Crystal record: Hf4Ti2Si3Ge (Cm)

This crystal was derived from Hf2NiSi2 (C2/m; itself a constructed crystal) by replacing Ni by Ti, then replacing 25% of the Si by Ge in an ordered pattern.

The geometry is from r2SCAN (500 eV cutoff) under symmetry constraints. Values from the hybrid HSE06 and PBEsol follow a separate relaxation.

Computing times, on virtual CPUs of a shared AMD EPYC server
Method | k-points | One run
r2SCAN | 10×10×4 | 4.5 min on 1 CPU
PBEsol | 10×10×4 | 2.7 min on 1 CPU
HSE06 | 10×10×4 | 1.8 min on 16 CPUs
One run is the wall time to compute the 10-atom cell from scratch, at fixed geometry with those k-points, plus any analysis of its bands, orbitals and charges, which differs between methods.

HSE06 tends to make a metal's bands too wide and its moments too large, so a GGA is often nearer to measurement. The density of states is a broadened average over interpolated bands, and can be 20% or more from the value at the Fermi level itself. The k-mesh alone can make changes of about 3% in the density of states, so its trend here is hardly resolved.

Formation energy (eV/atom): r2SCAN gives −0.681, HSE06 gives −0.706, PBEsol gives −0.701
Volume per atom (Å³): r2SCAN gives 17.57, HSE06 gives 17.60, PBEsol gives 17.23
Density of states within 0.4 eV of E_F (states/eV per atom): r2SCAN gives 0.60, HSE06 gives 0.44, PBEsol gives 0.66

It has no band gap in r2SCAN, and the states at the Fermi level are mainly Hf d and Ti d. It has none in HSE06 either.

At 0 K, the machine-learned potential MACE-MPA-0 finds no imaginary vibration in a supercell of 40 atoms. Its r2SCAN energy of mixing from Hf2TiSi2 and Hf2TiGe2 in the C2/m structure is +12 meV/atom.

{"space_group": "Cm (No. 8)", "abc_angstrom": [10.891, 3.765, 9.722], "angles": [90, 118.15, 90], "sites": [["Ge", "2a", 0.378, 0, 0.9343], ["Si", "2a", 0.6245, 0, 0.0661], ["Si", "2a", 0.4824, 0, 0.6115], ["Si", "2a", 0.518, 0, 0.3876], ["Ti", "2a", 0.283, 0, 0.1319], ["Ti", "2a", 0.7135, 0, 0.8679], ["Hf", "2a", 0.0178, 0, 0.1884], ["Hf", "2a", 0.9879, 0, 0.815], ["Hf", "2a", 0.1913, 0, 0.6031], ["Hf", "2a", 0.8035, 0, 0.3941]]}